Relaxed surfaces of Mg5Sc2O8 (I4/mmm)

Miller indices refer to the conventional cell with roughly a = 6.0 Å, c = 8.5 Å. A slab's termination, or an adsorbate's site, needn't be the most stable one. Unless it was free, the lattice is the bulk crystal's, which may come from another functional.

A (001) slab (15 Mg, 24 O and 6 Sc atoms), relaxed in r2SCAN with the first 15 atoms held:
45
Lattice="5.9541 0 0 0 5.9541 0 0 0 25.9315" pbc="T T F"
Mg 0 0 11.805
Sc 2.977 0 11.805
O 1.438 1.438 11.805
O 4.516 1.438 11.805
Sc 0 2.977 11.805
O 1.438 4.516 11.805
O 4.516 4.516 11.805
O 0 0 13.84
O 2.977 0 13.983
Mg 1.489 1.489 13.983
Mg 4.466 1.489 13.983
O 0 2.977 13.983
Mg 1.489 4.466 13.983
Mg 4.466 4.466 13.983
O 2.977 2.977 14.126
Sc 2.977 0 7.448
Sc 0 2.977 7.448
O 1.566 1.566 7.478
O 4.389 1.566 7.478
O 1.566 4.389 7.478
O 4.389 4.389 7.478
Mg 2.977 2.977 7.587
O 2.977 0 9.603
Mg 1.486 1.486 9.626
Mg 4.468 1.486 9.626
O 0 2.977 9.603
O 2.977 2.977 9.564
Mg 1.486 4.468 9.626
Mg 4.468 4.468 9.626
O 0 0 9.776
Sc 2.977 0 16.176
O 1.545 1.545 16.176
O 4.409 1.545 16.176
Sc 0 2.977 16.176
Mg 2.977 2.977 16.173
O 1.545 4.409 16.176
O 4.409 4.409 16.176
O 2.977 0 18.252
Mg 1.453 1.453 18.304
Mg 4.502 1.453 18.304
O 0 2.977 18.252
Mg 1.453 4.502 18.304
Mg 4.502 4.502 18.304
O 2.977 2.977 18.381
O 0 0 18.657

A (001) slab (15 Mg, 24 O and 6 Sc atoms), relaxed in r2SCAN:
45
Lattice="5.9541 0 0 0 5.9541 0 0 0 27.9665" pbc="T T F"
O 2.977 0.35 7.418
O 0 2.51 7.465
Mg 1.528 1.483 7.656
Mg 4.426 1.483 7.656
Sc 2.977 5.648 9.441
Sc 0 2.93 9.538
O 1.41 1.247 9.6
O 4.544 1.247 9.6
O 1.408 4.388 9.687
O 4.546 4.388 9.687
Mg 0 5.803 9.856
Mg 1.511 1.349 11.793
Mg 4.443 1.349 11.793
O 0 2.825 11.797
Mg 1.497 4.318 11.848
Mg 4.457 4.318 11.848
O 0 5.825 11.764
O 2.977 5.804 11.798
O 2.977 2.826 11.931
O 1.55 1.395 13.983
O 4.404 1.395 13.983
Sc 0 2.793 13.983
Mg 2.977 2.826 13.983
O 1.545 4.254 13.983
O 4.409 4.254 13.983
Sc 2.977 5.814 13.983
O 2.977 2.826 16.036
Mg 1.497 4.318 16.119
Mg 4.457 4.318 16.119
Mg 1.511 1.349 16.173
Mg 4.443 1.349 16.173
O 0 2.825 16.169
O 0 5.825 16.202
O 2.977 5.804 16.169
Mg 0 5.803 18.11
O 1.408 4.388 18.28
O 4.546 4.388 18.28
O 1.41 1.247 18.366
O 4.544 1.247 18.366
Sc 0 2.93 18.429
Sc 2.977 5.648 18.525
Mg 1.528 1.483 20.31
Mg 4.426 1.483 20.31
O 2.977 0.35 20.549
O 0 2.51 20.501

A (111) slab (30 Mg, 48 O and 12 Sc atoms), relaxed in r2SCAN with the first 30 atoms held:
90
Lattice="8.4204 0 0 -4.2102 9.6751 0 0 0 25.4509" pbc="T T F"
O 4.21 3.922 11.241
Mg 2.105 4.05 11.303
Mg 6.315 4.05 11.303
O -2.105 8.888 11.303
Mg 0 8.888 11.303
O 2.105 8.888 11.303
Mg 4.21 8.888 11.303
O 0 4.179 11.365
O 4.21 1.204 12.186
O 0 1.142 12.315
Sc 2.105 1.173 12.25
Sc 6.315 1.173 12.25
O -2.034 6.011 12.25
Mg 0 6.011 12.25
O 2.034 6.011 12.25
O 0 7.843 13.136
Mg 0 3.134 13.198
O 2.105 3.134 13.198
Mg 4.21 3.134 13.198
O 6.315 3.134 13.198
Mg -2.105 7.972 13.198
Mg 2.105 7.972 13.198
O 4.21 8.1 13.26
Mg 0 0.257 14.146
O 2.034 0.257 14.146
O 6.387 0.257 14.146
Sc -2.105 5.095 14.146
O 0 5.126 14.081
Sc 2.105 5.095 14.146
O 4.21 5.064 14.21
O 0 5.793 7.444
O 4.21 6.015 7.513
Mg -1.919 6.214 7.539
Mg 1.919 6.214 7.539
O 2.113 1.221 7.58
O 6.308 1.221 7.58
Mg 4.21 1.151 7.696
Mg 0 1.175 7.76
O 0 3.055 8.35
O 4.21 3.027 8.454
Mg 4.21 7.76 8.459
Sc 2.032 2.966 8.571
Sc 6.388 2.966 8.571
O -2.211 7.822 8.55
O 2.211 7.822 8.55
Mg -2.067 9.666 9.244
Mg 2.067 9.666 9.244
Mg 0 5.004 9.331
Mg 4.21 4.985 9.309
O 4.21 9.628 9.252
O -2.095 4.977 9.359
O 2.095 4.977 9.359
O 4.21 0.262 9.454
O 4.21 6.942 10.317
O 2.176 2.138 10.368
Mg 4.21 2.111 10.371
O 6.244 2.138 10.368
Sc -2.118 6.922 10.372
O 0 6.903 10.429
Sc 2.118 6.922 10.372
O 0 2.126 14.983
Mg 2.119 2.137 15.006
Mg 6.301 2.137 15.006
O 4.21 2.401 15.097
O -2.105 7.032 15.07
Mg 0 7.03 15.08
O 2.105 7.032 15.07
Mg 4.21 7.049 15.055
O 4.21 9.099 16.044
Mg 4.21 4.186 16.149
O 2.173 4.137 16.189
O 6.248 4.137 16.189
Sc -2.119 8.957 16.244
Sc 2.119 8.957 16.244
O 0 9.064 16.262
Mg 4.21 1.321 16.735
Mg 0 1.304 16.8
O 4.21 6.027 16.833
O 2.094 1.329 16.89
O 6.326 1.329 16.89
O 0 6.138 16.947
Mg -2.159 6.184 17.009
Mg 2.159 6.184 17.009
Sc 2.01 3.068 17.824
Sc 6.41 3.068 17.824
Mg 0 7.801 17.901
O -1.927 7.949 17.877
O 1.927 7.949 17.877
O 4.21 2.957 17.967
O 0 2.772 18.177

A (114) slab (30 Mg, 48 O and 12 Sc atoms), relaxed in r2SCAN with the first 30 atoms held:
90
Lattice="8.4204 0 0 4.2102 9.4802 0 0 0 25.6983" pbc="T T F"
O 4.21 4.937 11.319
O 2.034 0.263 11.445
O 6.387 0.263 11.445
Mg 8.42 0.263 11.445
Mg 6.315 5.003 11.445
Mg 10.526 5.003 11.445
O 8.42 5.068 11.572
O 2.105 3.133 12.413
Mg 4.21 3.133 12.413
O 6.315 3.133 12.413
Mg 8.42 3.133 12.413
O 8.42 7.809 12.445
O 4.21 7.937 12.38
Sc 6.315 7.873 12.413
Sc 10.526 7.873 12.413
O 8.42 1.197 13.253
Mg 2.105 1.263 13.38
Mg 6.315 1.263 13.38
O 6.387 6.003 13.38
Mg 8.42 6.003 13.38
O 10.454 6.003 13.38
O 4.21 1.329 13.506
Sc 2.105 4.133 14.347
Sc 6.315 4.133 14.347
O 8.42 4.197 14.314
Mg 4.21 8.873 14.347
O 6.315 8.873 14.347
Mg 8.42 8.873 14.347
O 10.526 8.873 14.347
O 4.21 4.07 14.38
O 8.42 2.548 7.307
Mg 1.977 2.786 7.626
O 4.21 2.796 7.621
Mg 6.443 2.786 7.626
O 6.493 7.625 7.641
O 10.348 7.625 7.641
Mg 8.42 7.673 7.673
Mg 8.42 1.003 8.508
Sc 6.295 5.936 8.502
Sc 10.545 5.936 8.502
O 8.42 5.933 8.624
O 2.092 1.132 8.693
Mg 4.21 1.135 8.727
O 6.329 1.132 8.693
O 4.21 5.851 8.683
Mg 6.298 8.729 9.337
Mg 10.543 8.729 9.337
O 2.177 3.946 9.402
O 6.244 3.946 9.402
Mg 4.21 3.976 9.367
O 8.42 8.725 9.351
O 4.21 8.787 9.62
Sc 2.085 2.125 10.433
Sc 6.336 2.125 10.433
Mg 4.21 6.857 10.442
Mg 8.42 6.867 10.426
O 4.21 2.232 10.52
O 6.321 6.872 10.537
O 10.52 6.872 10.537
O 8.42 2.097 10.617
Mg 6.308 6.989 15.201
Mg 10.533 6.989 15.201
Mg 4.21 2.257 15.255
O 8.42 6.922 15.25
O 2.187 2.265 15.363
O 6.233 2.265 15.363
O 4.21 7.018 15.427
O 4.21 0.475 16.339
Mg 4.21 5.144 16.315
Mg 8.42 5.127 16.288
Sc 2.126 0.381 16.355
Sc 6.294 0.381 16.355
O 6.329 5.15 16.412
O 10.512 5.15 16.412
O 8.42 0.275 16.512
Mg 2.04 3.206 17.143
Mg 6.38 3.206 17.143
O 4.21 3.312 17.219
Mg 4.21 7.887 17.154
O 6.222 7.947 17.178
O 10.619 7.947 17.178
O 8.42 3.418 17.419
Mg 8.42 1.602 18.007
O 2.113 1.462 18.128
O 6.308 1.462 18.128
Mg 4.21 1.559 18.056
Sc 6.444 6.337 18.127
Sc 10.397 6.337 18.127
O 4.21 6.241 18.293
O 8.42 6.138 18.383
